Relaxed point defects in Zr2TiN2 (C2/m)

Each is one defect in a periodic cell, named by the atoms that it adds and removes. Nearby atoms may have rearranged, and its site needn't be the most stable one. Unless it was free, the lattice is the bulk crystal's, which may come from another functional.

One N vacancy (N23Ti12Zr24), relaxed in r2SCAN:
59
Lattice="-2.549 7.0268 -5.6645 -2.549 -7.0268 -5.6645 -10.1656 0 0.0136" pbc="T T T"
N -13.727 0 -10.761
Zr -8.664 0 -10.767
N -10.743 0 -9.869
Zr -5.575 0 -9.824
Ti -7.605 -2.332 -9.074
Ti -7.605 2.332 -9.074
Ti -12.638 0 -9.035
Ti -10.082 0 -7.964
Ti -5.129 -2.343 -7.904
Ti -5.129 2.343 -7.904
Zr -7.155 -4.685 -7.151
Zr -12.252 -2.377 -7.157
Zr -7.141 0 -7.153
Zr -12.252 2.377 -7.157
Zr -7.155 4.685 -7.151
N -12.12 -4.69 -7.109
N -7.036 -2.348 -7.116
N -7.036 2.348 -7.116
N -12.12 4.69 -7.109
N -9.153 -4.679 -6.156
Zr -4.047 -4.687 -6.238
N -4.084 -2.358 -6.161
Zr -9.137 -2.337 -6.232
N -9.158 0 -6.167
Zr -4.121 0 -6.218
Zr -9.137 2.337 -6.232
N -4.084 2.358 -6.161
N -9.153 4.679 -6.156
Zr -4.047 4.687 -6.238
N -6.112 -4.685 -5.161
N -11.191 -2.353 -5.163
N -6.119 0 -5.151
N -11.191 2.353 -5.163
N -6.112 4.685 -5.161
Zr -11.212 -4.684 -5.07
Zr -6.131 -2.347 -5.08
Zr -6.131 2.347 -5.08
Zr -11.212 4.684 -5.07
Zr -11.207 0 -5.045
Zr -8.114 -4.688 -4.16
N -3.144 -4.684 -4.202
N -8.227 -2.347 -4.196
Zr -3.026 -2.33 -4.187
Zr -8.122 0 -4.18
N -3.15 0 -4.215
N -8.227 2.347 -4.196
Zr -3.026 2.33 -4.187
Zr -8.114 4.688 -4.16
N -3.144 4.684 -4.202
Ti -10.141 -2.329 -3.411
Ti -5.048 0 -3.406
Ti -10.141 2.329 -3.411
Ti -2.574 0 -2.254
Ti -7.667 -2.34 -2.234
Ti -7.667 2.34 -2.234
Zr -9.675 0 -1.465
N -4.487 0 -1.455
Zr -6.575 0 -0.549
N -1.518 0 -0.5

O in place of one N atom (N23OTi12Zr24), relaxed in r2SCAN:
60
Lattice="-2.549 7.0268 -5.6645 -2.549 -7.0268 -5.6645 -10.1656 0 0.0136" pbc="T T T"
N -13.736 0 -10.805
Zr -8.68 0 -10.741
N -10.77 0 -9.86
Zr -5.577 0 -9.833
Ti -7.597 -2.342 -9.082
Ti -12.676 0 -9.092
Ti -7.597 2.342 -9.082
Ti -5.132 -2.342 -7.905
Ti -10.206 0 -7.904
Ti -5.132 2.342 -7.905
Zr -12.23 -2.373 -7.154
Zr -7.154 0 -7.151
Zr -12.23 2.373 -7.154
N -12.122 -4.686 -7.112
Zr -7.149 -4.684 -7.148
N -7.04 -2.344 -7.118
O -12.139 0 -7.087
N -7.04 2.344 -7.118
N -12.122 4.686 -7.112
Zr -7.149 4.684 -7.148
N -9.152 -4.683 -6.162
Zr -4.048 -4.684 -6.245
Zr -9.136 -2.344 -6.243
N -4.069 -2.339 -6.167
N -9.163 0 -6.165
Zr -4.094 0 -6.231
Zr -9.136 2.344 -6.243
N -4.069 2.339 -6.167
N -9.152 4.683 -6.162
Zr -4.048 4.684 -6.245
N -6.111 -4.684 -5.156
N -11.195 -2.342 -5.157
N -6.106 0 -5.161
N -11.195 2.342 -5.157
N -6.111 4.684 -5.156
Zr -11.212 -4.684 -5.069
Zr -6.133 -2.347 -5.079
Zr -6.133 2.347 -5.079
Zr -11.212 4.684 -5.069
Zr -11.188 0 -5.008
Zr -8.116 -4.687 -4.162
N -3.143 -4.685 -4.205
N -8.224 -2.345 -4.2
Zr -3.03 -2.34 -4.177
Zr -8.113 0 -4.174
N -3.137 0 -4.209
N -8.224 2.345 -4.2
Zr -3.03 2.34 -4.177
Zr -8.116 4.687 -4.162
N -3.143 4.685 -4.205
Ti -10.13 -2.339 -3.417
Ti -5.046 0 -3.414
Ti -10.13 2.339 -3.417
Ti -7.665 -2.341 -2.234
Ti -2.582 0 -2.239
Ti -7.665 2.341 -2.234
Zr -9.683 0 -1.481
N -4.488 0 -1.453
Zr -6.58 0 -0.569
N -1.523 0 -0.5

One interstitial H atom (HN16Ti8Zr16), relaxed in r2SCAN with the lattice free:
41
Lattice="2.5357 4.6843 -5.6763 -7.633 0.001 -5.6598 -12.7047 -0.0004 5.6916" pbc="T T T"
Ti -10.215 4.674 -7.904
Zr -7.145 4.681 -7.161
N -7.032 2.34 -7.131
N -12.118 4.68 -7.122
N -1.955 4.681 -7.138
Zr -4.047 4.683 -6.255
Zr -9.123 2.337 -6.244
N -4.071 2.34 -6.181
N -9.151 4.679 -6.167
N 1.02 4.681 -6.175
N -11.187 2.34 -5.155
N -16.272 4.683 -5.154
N -6.102 4.68 -5.171
Zr -6.126 2.34 -5.087
Zr -11.21 4.679 -5.078
Zr -8.106 0.003 -4.175
Zr -13.211 2.341 -4.184
N -8.219 2.34 -4.203
Zr -3.034 2.338 -4.193
Zr -8.109 4.679 -4.176
N -3.137 4.679 -4.214
Ti -5.045 0.008 -3.433
Ti -10.12 2.34 -3.419
Ti 0.037 2.335 -3.431
Ti -5.045 4.681 -3.429
Ti -17.83 2.34 -2.228
Ti -7.661 2.34 -2.239
H -12.858 2.802 -2.19
Zr -14.759 2.346 -1.473
N -9.568 2.339 -1.453
Zr -4.587 2.335 -1.496
Zr -9.678 4.683 -1.483
Zr -16.746 0.001 -0.567
Zr -11.661 2.339 -0.56
N -6.598 2.334 -0.508
N -13.723 2.341 0.527
Zr -3.585 0.008 0.588
Zr -8.661 2.34 0.593
N -15.842 0.001 1.473
N -10.754 2.337 1.472
Ti -15.28 0.013 3.444

One interstitial B atom (BN32Ti16Zr32), relaxed in r2SCAN with the lattice free:
81
Lattice="-10.153 0 -0.0417 2.4994 -9.3309 -5.7187 -2.4994 -9.3309 5.7186" pbc="T T T"
Zr -1.052 -9.338 -5.207
N -6.082 -9.338 -5.149
N -8.237 -11.686 -4.268
Zr -3.044 -11.685 -4.262
N -3.13 -9.338 -4.295
N -8.237 -6.99 -4.268
Zr -3.044 -6.991 -4.262
Zr -8.119 -9.338 -4.19
Ti -5.023 -9.338 -3.503
Ti 0.001 -11.686 -3.449
Ti 0.001 -6.991 -3.449
Ti -2.585 -14.02 -2.3
Ti -7.683 -11.695 -2.304
Ti -2.552 -9.338 -2.346
Ti -7.683 -6.982 -2.304
Ti -2.585 -4.656 -2.3
Zr -4.616 -11.687 -1.572
N -4.511 -9.338 -1.592
Zr -4.616 -6.989 -1.572
N -4.483 -14.012 -1.508
Zr 0.486 -14.022 -1.48
N 0.57 -11.683 -1.476
Zr 0.485 -9.338 -1.498
N 0.57 -6.993 -1.476
N -4.483 -4.664 -1.508
Zr 0.486 -4.655 -1.48
Zr -6.61 -9.338 -0.666
Zr -6.575 -14.002 -0.604
N -6.616 -11.67 -0.561
Zr -1.506 -11.681 -0.594
N -1.545 -9.338 -0.579
N -6.616 -7.006 -0.561
Zr -1.506 -6.995 -0.594
Zr -6.575 -4.674 -0.604
N -6.584 -16.33 -0.548
Zr -1.482 -16.324 -0.536
N -1.53 -13.997 -0.52
N -1.53 -4.679 -0.52
Zr -1.482 -2.352 -0.536
N -6.584 -2.346 -0.548
Zr -3.649 -9.338 0.391
N -3.537 -16.332 0.493
N -8.637 -13.994 0.485
Zr -3.587 -13.984 0.537
Zr -8.67 -11.659 0.526
N -3.573 -11.673 0.454
N -8.634 -9.338 0.484
Zr -8.67 -7.017 0.526
N -3.573 -7.003 0.454
N -8.637 -4.682 0.485
Zr -3.587 -4.692 0.537
N -3.537 -2.344 0.493
Zr -8.637 -16.313 0.581
Zr -8.637 -2.363 0.581
N -5.659 -13.992 1.447
Zr -5.582 -11.675 1.423
N -10.767 -11.641 1.449
Zr -10.707 -9.338 1.431
N -5.688 -9.338 1.392
N -10.767 -7.035 1.449
Zr -5.582 -7.001 1.423
N -5.659 -4.684 1.447
Zr -10.644 -13.974 1.461
Zr -10.643 -4.702 1.461
Ti -7.566 -13.98 2.238
Ti -7.531 -9.338 2.24
Ti -7.566 -4.696 2.238
Ti -2.543 -11.529 2.287
Ti -2.543 -7.147 2.287
B -2.746 -9.338 2.383
Ti -4.918 -9.338 3.347
Ti -10.158 -11.674 3.429
Ti -10.158 -7.002 3.429
Zr -7.069 -11.657 4.196
N -6.945 -9.338 4.187
Zr -7.069 -7.019 4.196
N -1.894 -11.675 4.274
N -1.894 -7.001 4.274
Zr -1.948 -9.338 4.411
Zr -9.047 -9.338 5.112
N -3.99 -9.338 5.25

One interstitial He atom (HeN32Ti16Zr32), relaxed in r2SCAN with the lattice free:
81
Lattice="-10.1815 0.0038 0.0118 2.5402 -9.3604 -5.6878 -2.5332 -9.3584 5.6875" pbc="T T T"
N -6.112 -9.379 -5.172
Zr -1.051 -9.377 -5.098
N -8.232 -11.71 -4.226
Zr -3.035 -11.724 -4.205
Zr -8.131 -9.37 -4.185
N -3.146 -9.374 -4.233
N -8.237 -7.029 -4.216
Zr -3.04 -7.031 -4.203
Ti 0.039 -11.713 -3.453
Ti -5.055 -9.374 -3.441
Ti 0.021 -7.03 -3.429
Ti -2.596 -14.062 -2.26
Ti -7.681 -11.714 -2.254
Ti -2.577 -9.381 -2.285
Ti -7.682 -7.033 -2.26
Ti -2.594 -4.698 -2.26
N -4.501 -14.056 -1.475
Zr 0.49 -14.063 -1.51
Zr -4.606 -11.72 -1.511
N 0.591 -11.72 -1.482
N -4.501 -9.378 -1.486
Zr 0.484 -9.38 -1.51
Zr -4.606 -7.037 -1.517
N 0.59 -7.037 -1.48
N -4.506 -4.697 -1.475
Zr 0.48 -4.687 -1.507
Zr -6.591 -14.053 -0.589
Zr -1.496 -11.724 -0.6
Zr -6.599 -9.375 -0.601
Zr -1.505 -7.034 -0.615
Zr -6.595 -4.69 -0.597
Zr -1.506 -2.354 -0.598
N -6.611 -16.392 -0.509
Zr -1.51 -16.362 -0.515
N -1.523 -14.051 -0.521
N -6.614 -11.716 -0.517
N -1.521 -9.378 -0.534
N -6.625 -7.027 -0.529
N -1.527 -4.69 -0.527
N -6.616 -2.358 -0.511
N -3.568 -16.391 0.509
N -8.657 -14.049 0.503
N -3.566 -11.718 0.496
N -8.66 -9.374 0.496
Zr -3.58 -9.406 0.491
N -3.578 -7.057 0.522
N -8.661 -4.689 0.498
N -3.569 -2.361 0.502
Zr -8.672 -16.39 0.588
Zr -3.593 -14.045 0.575
Zr -8.679 -11.712 0.575
Zr -8.686 -7.028 0.573
Zr -3.59 -4.696 0.573
Zr -8.682 -2.356 0.584
N -10.749 -7.026 1.449
Zr -5.643 -7.007 1.435
Zr -10.664 -14.045 1.497
N -5.68 -14.049 1.456
N -10.769 -11.71 1.461
Zr -5.579 -11.706 1.484
Zr -10.674 -9.369 1.483
N -5.653 -9.35 1.463
Zr -10.673 -4.683 1.483
N -5.683 -4.689 1.454
Ti -7.59 -14.051 2.241
Ti -2.493 -11.707 2.234
Ti -7.611 -9.37 2.232
Ti -2.415 -6.977 2.197
Ti -7.6 -4.696 2.241
He -3.826 -8.184 2.837
Ti -10.21 -11.709 3.433
Ti -10.2 -7.035 3.442
Ti -5.213 -9.433 3.465
Zr -7.138 -11.723 4.192
N -1.947 -11.72 4.209
N -7.06 -9.38 4.225
Zr -1.985 -9.402 4.227
N -1.976 -7.059 4.2
Zr -7.136 -7.037 4.192
Zr -9.124 -9.377 5.102
N -4.051 -9.351 5.14

One interstitial C atom (CN32Ti16Zr32), relaxed in r2SCAN with the lattice free:
81
Lattice="-10.1472 0 -0.0397 2.499 -9.3285 -5.7086 -2.499 -9.3285 5.7085" pbc="T T T"
Zr -1.06 -9.34 -5.196
N -6.093 -9.34 -5.14
N -8.241 -11.687 -4.254
N -3.135 -9.34 -4.28
N -8.241 -6.992 -4.254
Zr -3.052 -11.686 -4.246
Zr -8.125 -9.34 -4.186
Zr -3.052 -6.994 -4.246
Ti -5.029 -9.34 -3.489
Ti -0.009 -11.684 -3.436
Ti -0.009 -6.996 -3.436
Ti -2.598 -14.017 -2.284
Ti -7.686 -11.694 -2.293
Ti -2.56 -9.34 -2.33
Ti -7.686 -6.985 -2.293
Ti -2.598 -4.663 -2.284
Zr -4.622 -11.684 -1.556
N -4.519 -9.34 -1.574
Zr -4.622 -6.996 -1.556
N -4.494 -14.012 -1.493
Zr 0.472 -14.025 -1.476
N 0.561 -11.685 -1.467
Zr 0.474 -9.34 -1.484
N 0.561 -6.995 -1.467
N -4.494 -4.668 -1.493
Zr 0.472 -4.655 -1.476
Zr -6.612 -9.34 -0.657
Zr -6.585 -14.005 -0.598
N -6.624 -11.671 -0.551
Zr -1.513 -11.683 -0.586
N -1.553 -9.34 -0.557
N -6.624 -7.008 -0.551
Zr -1.513 -6.997 -0.586
Zr -6.585 -4.675 -0.598
N -6.59 -16.331 -0.54
Zr -1.495 -16.319 -0.531
N -1.542 -13.995 -0.51
N -1.542 -4.685 -0.51
Zr -1.495 -2.36 -0.531
N -6.59 -2.349 -0.54
Zr -3.64 -9.34 0.426
N -3.546 -16.332 0.497
N -8.642 -13.995 0.491
Zr -8.671 -11.66 0.536
N -3.578 -11.662 0.469
N -8.64 -9.34 0.497
Zr -8.671 -7.02 0.536
N -3.578 -7.017 0.469
N -8.642 -4.685 0.491
N -3.546 -2.347 0.497
Zr -8.643 -16.318 0.584
Zr -3.593 -13.979 0.553
Zr -3.593 -4.701 0.553
Zr -8.643 -2.362 0.584
Zr -5.593 -11.682 1.432
N -5.678 -9.34 1.402
Zr -5.593 -6.998 1.432
Zr -10.648 -13.97 1.468
N -5.667 -13.995 1.454
N -10.773 -11.633 1.455
Zr -10.711 -9.34 1.452
N -10.773 -7.047 1.455
Zr -10.648 -4.71 1.468
N -5.667 -4.685 1.455
Ti -7.577 -13.984 2.244
Ti -7.529 -9.34 2.247
Ti -7.577 -4.696 2.244
Ti -2.562 -11.487 2.296
Ti -2.562 -7.193 2.296
C -2.743 -9.34 2.377
Ti -4.87 -9.34 3.323
Ti -10.16 -11.68 3.428
Ti -10.16 -7 3.428
Zr -7.077 -11.656 4.196
N -6.944 -9.34 4.184
Zr -7.077 -7.024 4.196
N -1.908 -11.669 4.265
N -1.908 -7.011 4.265
Zr -1.959 -9.34 4.37
Zr -9.06 -9.34 5.104
N -3.994 -9.34 5.231

One interstitial O atom (N32OTi16Zr32), relaxed in r2SCAN with the lattice free:
81
Lattice="-10.1682 0 -0.01 2.521 -9.338 -5.69 -2.521 -9.338 5.69" pbc="T T T"
N -6.096 -9.345 -5.15
Zr -1.039 -9.345 -5.122
N -3.139 -9.345 -4.252
N -8.239 -11.693 -4.228
Zr -3.034 -11.692 -4.209
Zr -8.131 -9.345 -4.173
N -8.239 -6.997 -4.228
Zr -3.034 -6.999 -4.209
Ti -5.042 -9.345 -3.463
Ti 0.02 -11.687 -3.438
Ti 0.02 -7.003 -3.438
Ti -2.589 -14.025 -2.265
Ti -7.679 -11.695 -2.271
Ti -2.568 -9.345 -2.309
Ti -7.679 -6.995 -2.271
Ti -2.589 -4.666 -2.265
N -4.493 -14.019 -1.476
Zr 0.478 -14.033 -1.493
Zr -4.62 -11.689 -1.526
N 0.585 -11.69 -1.471
N -4.51 -9.345 -1.534
Zr 0.476 -9.345 -1.5
Zr -4.62 -7.002 -1.526
N 0.585 -7 -1.471
N -4.493 -4.672 -1.476
Zr 0.478 -4.657 -1.493
Zr -1.502 -16.344 -0.561
Zr -6.589 -14.016 -0.591
Zr -1.5 -11.682 -0.597
Zr -6.61 -9.345 -0.621
Zr -1.5 -7.009 -0.597
Zr -6.589 -4.674 -0.59
Zr -1.502 -2.346 -0.561
N -6.601 -16.344 -0.514
N -1.532 -14.006 -0.512
N -6.626 -11.682 -0.527
N -1.537 -9.345 -0.52
N -6.626 -7.009 -0.527
N -1.532 -4.684 -0.512
N -6.601 -2.346 -0.514
Zr -3.643 -9.345 0.439
N -3.555 -16.338 0.5
N -8.648 -14.008 0.499
N -3.565 -11.649 0.482
N -8.637 -9.345 0.486
N -3.565 -7.041 0.482
N -8.648 -4.683 0.499
N -3.555 -2.353 0.5
Zr -8.663 -16.332 0.586
Zr -3.583 -13.984 0.577
Zr -8.67 -11.685 0.563
Zr -8.67 -7.005 0.563
Zr -3.583 -4.707 0.577
Zr -8.663 -2.359 0.586
N -5.663 -9.345 1.444
Zr -10.663 -13.981 1.485
N -5.677 -14.009 1.459
Zr -5.589 -11.681 1.463
N -10.775 -11.635 1.459
Zr -10.63 -9.345 1.503
N -10.775 -7.056 1.459
Zr -5.589 -7.009 1.463
Zr -10.663 -4.71 1.485
N -5.677 -4.682 1.459
Ti -7.59 -14.006 2.248
Ti -7.568 -9.345 2.235
Ti -7.59 -4.685 2.248
Ti -2.532 -11.582 2.272
O -2.554 -9.345 2.26
Ti -2.532 -7.109 2.272
Ti -10.179 -11.689 3.435
Ti -5.091 -9.345 3.42
Ti -10.179 -7.002 3.435
Zr -7.114 -11.679 4.191
N -1.925 -11.662 4.229
N -6.991 -9.345 4.207
Zr -7.114 -7.012 4.191
N -1.925 -7.029 4.229
Zr -1.98 -9.345 4.323
Zr -9.088 -9.345 5.08
N -4.036 -9.345 5.174

One interstitial F atom (FN32Ti16Zr32), relaxed in r2SCAN with the lattice free:
81
Lattice="-10.1939 -0.0139 0.035 2.5402 -9.3631 -5.676 -2.5657 -9.3765 5.6864" pbc="T T T"
N -6.151 -9.388 -5.166
Zr -1.079 -9.385 -5.069
N -8.269 -11.725 -4.197
Zr -3.062 -11.732 -4.18
N -3.176 -9.38 -4.208
N -8.27 -7.034 -4.207
Zr -3.053 -7.037 -4.178
Zr -8.148 -9.391 -4.145
Ti 0.015 -11.717 -3.439
Ti -5.081 -9.384 -3.422
Ti 0.017 -7.022 -3.435
Ti -2.608 -9.391 -2.257
Ti -2.606 -4.696 -2.253
Ti -2.626 -14.065 -2.242
Ti -7.716 -11.736 -2.228
Ti -7.704 -7.043 -2.235
N -4.532 -14.075 -1.455
Zr 0.451 -14.068 -1.517
Zr -4.645 -11.733 -1.491
N 0.569 -11.723 -1.475
Zr 0.462 -9.377 -1.514
Zr -4.637 -7.036 -1.512
N 0.585 -7.033 -1.484
N -4.516 -4.702 -1.46
Zr 0.471 -4.681 -1.512
N -4.515 -9.393 -1.45
Zr -1.538 -16.403 -0.555
Zr -6.63 -14.071 -0.566
Zr -1.525 -11.729 -0.592
Zr -6.637 -9.396 -0.595
Zr -1.512 -7.028 -0.623
Zr -6.613 -4.702 -0.58
Zr -1.524 -2.348 -0.599
N -6.665 -16.412 -0.479
N -1.558 -14.067 -0.509
N -6.651 -11.731 -0.489
N -1.549 -9.38 -0.519
N -6.634 -7.039 -0.491
N -1.538 -4.685 -0.524
N -6.646 -2.363 -0.493
N -3.608 -16.41 0.513
N -8.7 -14.072 0.519
N -3.599 -11.723 0.504
N -8.685 -9.391 0.508
Zr -3.619 -9.387 0.55
N -3.578 -7.039 0.477
N -8.68 -4.701 0.512
N -3.594 -2.365 0.508
Zr -8.713 -16.408 0.625
Zr -3.631 -14.061 0.586
Zr -8.72 -11.733 0.596
Zr -8.7 -7.044 0.589
Zr -3.607 -4.703 0.584
Zr -8.713 -2.363 0.6
Zr -10.706 -14.07 1.52
N -5.725 -14.067 1.47
N -10.818 -11.729 1.484
Zr -5.608 -11.722 1.512
Zr -10.694 -9.391 1.505
N -5.738 -9.394 1.453
N -10.759 -7.036 1.454
Zr -5.612 -7.047 1.488
Zr -10.689 -4.692 1.5
N -5.71 -4.705 1.465
Ti -2.531 -11.724 2.236
Ti -2.415 -6.97 2.178
Ti -7.634 -14.068 2.258
Ti -7.651 -9.392 2.251
Ti -7.621 -4.711 2.25
F -3.849 -8.213 2.835
Ti -10.27 -11.729 3.455
Ti -5.282 -9.457 3.492
Ti -10.239 -7.048 3.454
Zr -7.202 -11.749 4.205
N -1.987 -11.721 4.206
Zr -2.085 -9.38 4.183
Zr -7.197 -7.05 4.2
N -1.959 -7.033 4.217
N -7.132 -9.405 4.251
Zr -9.191 -9.397 5.116
N -4.119 -9.388 5.193

One interstitial S atom (N32STi16Zr32), relaxed in r2SCAN with the lattice free:
81
Lattice="-10.1713 -0.0085 -0.0268 2.5046 -9.3628 -5.7197 -2.5201 -9.3728 5.7289" pbc="T T T"
N -6.089 -9.314 -5.27
Zr -1.049 -9.353 -5.197
S -8.284 -11.665 -4.3
Zr -3.062 -11.659 -4.301
N -3.129 -9.332 -4.298
Zr -8.101 -9.216 -4.294
Zr -3.009 -6.999 -4.285
Ti -5.035 -9.337 -3.506
Ti 0.032 -6.984 -3.478
Ti -0.203 -11.907 -3.366
Ti -2.355 -14.013 -2.411
Ti -2.536 -4.668 -2.366
Ti -2.561 -9.347 -2.316
Ti -7.67 -6.988 -2.313
Ti -7.637 -11.672 -2.127
N -4.424 -14.013 -1.55
Zr -4.597 -7.005 -1.578
N -4.485 -4.658 -1.595
Zr -4.553 -11.686 -1.527
N -4.467 -9.336 -1.524
Zr 0.517 -9.346 -1.503
N 0.599 -6.996 -1.504
Zr 0.511 -4.641 -1.524
Zr 0.582 -14.018 -1.389
N 0.595 -11.679 -1.444
Zr -1.536 -2.293 -0.821
Zr -6.583 -4.663 -0.68
N -6.57 -16.36 -0.563
Zr -1.475 -16.352 -0.563
Zr -6.544 -14.026 -0.615
Zr -1.478 -11.658 -0.56
Zr -6.561 -9.324 -0.613
N -6.601 -6.988 -0.573
Zr -1.478 -7.015 -0.619
N -1.526 -4.68 -0.59
N -6.568 -2.305 -0.603
N -1.47 -14.012 -0.519
N -6.545 -11.67 -0.485
N -1.509 -9.325 -0.542
N -3.549 -6.976 0.441
Zr -3.607 -4.657 0.403
Zr -8.534 -2.308 0.44
N -3.568 -2.326 0.425
N -3.526 -16.356 0.468
N -8.587 -14.017 0.549
Zr -3.54 -14.014 0.489
N -3.525 -11.667 0.472
N -8.624 -9.322 0.48
Zr -3.566 -9.3 0.531
Zr -8.644 -6.993 0.514
N -8.614 -4.664 0.467
Zr -8.62 -16.354 0.552
Zr -8.63 -11.661 0.605
N -10.733 -16.326 1.441
N -5.619 -14.019 1.417
N -10.733 -11.662 1.437
Zr -10.64 -9.298 1.443
N -5.646 -9.32 1.437
N -10.761 -6.991 1.436
Zr -5.572 -7.003 1.413
Zr -10.69 -4.764 1.428
N -5.65 -4.655 1.383
Zr -10.625 -14.021 1.491
Zr -5.509 -11.659 1.485
Ti -7.524 -14.024 2.209
Ti -2.465 -11.66 2.229
Ti -7.561 -9.31 2.228
Ti -7.51 -4.649 2.221
Ti -2.545 -6.817 2.275
N -2.745 -4.673 2.36
Ti -10.167 -11.659 3.381
Ti -5.08 -9.296 3.404
Ti -10.156 -7.016 3.416
Zr -7.117 -11.67 4.136
N -1.9 -11.655 4.185
N -6.974 -9.32 4.203
Zr -1.999 -9.304 4.198
Zr -7.067 -6.968 4.183
N -1.889 -6.98 4.237
Zr -9.067 -9.317 5.095
N -4.021 -9.306 5.159

One interstitial Cl atom (ClN32Ti16Zr32), relaxed in r2SCAN with the lattice free:
81
Lattice="-10.1637 0 -0.0388 2.5037 -9.3598 -5.7228 -2.5037 -9.3598 5.7228" pbc="T T T"
N -6.093 -9.362 -5.171
Zr -0.917 -9.362 -4.812
N -8.186 -11.724 -4.256
N -8.186 -6.999 -4.256
Zr -2.99 -11.703 -4.188
Zr -8.08 -9.362 -4.243
N -3.096 -9.362 -4.166
Zr -2.99 -7.021 -4.188
Ti 0.077 -11.741 -3.428
Ti -5.056 -9.362 -3.366
Ti 0.077 -6.983 -3.428
Ti -2.523 -14.045 -2.268
Ti -7.612 -11.716 -2.287
Ti -7.612 -7.007 -2.287
Ti -2.523 -4.679 -2.268
Ti -2.582 -9.362 -2.232
Zr -4.531 -16.232 -1.471
Zr 0.542 -14.077 -1.48
N -4.446 -14.005 -1.474
Zr -4.557 -11.717 -1.471
N 0.635 -11.718 -1.474
Zr 0.505 -9.362 -1.544
Zr -4.557 -7.007 -1.471
N 0.635 -7.006 -1.474
N -4.446 -4.718 -1.474
Zr 0.542 -4.647 -1.48
Zr -4.531 -2.492 -1.471
N -4.483 -9.362 -1.444
Zr -6.54 -14.06 -0.574
Zr -1.459 -11.717 -0.58
N -1.512 -9.362 -0.569
Zr -1.459 -7.007 -0.58
Zr -6.54 -4.664 -0.574
N -6.552 -16.393 -0.488
Zr -1.441 -16.381 -0.544
N -1.47 -14.043 -0.5
N -6.571 -11.709 -0.522
Zr -6.559 -9.362 -0.544
N -6.571 -7.015 -0.522
N -1.47 -4.681 -0.5
N -6.552 -2.33 -0.488
Zr -1.441 -2.343 -0.544
N -8.655 -9.362 0.418
N -3.481 -16.368 0.538
N -8.582 -14.053 0.499
Zr -8.622 -11.736 0.517
N -3.522 -11.707 0.527
Zr -8.622 -6.988 0.517
N -3.522 -7.016 0.527
N -8.582 -4.67 0.499
N -3.481 -2.356 0.538
Zr -8.615 -16.352 0.572
Zr -3.526 -14.027 0.586
Zr -3.536 -9.362 0.567
Zr -3.526 -4.696 0.586
Zr -8.615 -2.371 0.572
Zr -10.672 -9.362 1.35
N -10.714 -11.694 1.444
N -10.714 -7.029 1.444
Zr -10.591 -14.013 1.47
N -5.618 -14.039 1.477
Zr -5.547 -11.693 1.49
N -5.652 -9.362 1.493
Zr -5.547 -7.03 1.49
Zr -10.591 -4.71 1.47
N -5.618 -4.684 1.477
Ti -7.768 -9.362 2.181
Ti -7.51 -14.055 2.263
Ti -2.465 -11.693 2.287
Ti -2.465 -7.03 2.287
Ti -7.51 -4.668 2.263
N -9.838 -9.362 3.329
Ti -4.774 -9.362 3.326
Ti -10.059 -11.521 3.406
Ti -10.059 -7.203 3.406
N -11.995 -11.664 4.221
Zr -1.895 -9.362 4.247
N -11.995 -7.06 4.221
Cl -6.857 -9.362 4.325
N -3.956 -9.362 5.223
Zr -9.155 -9.362 5.36
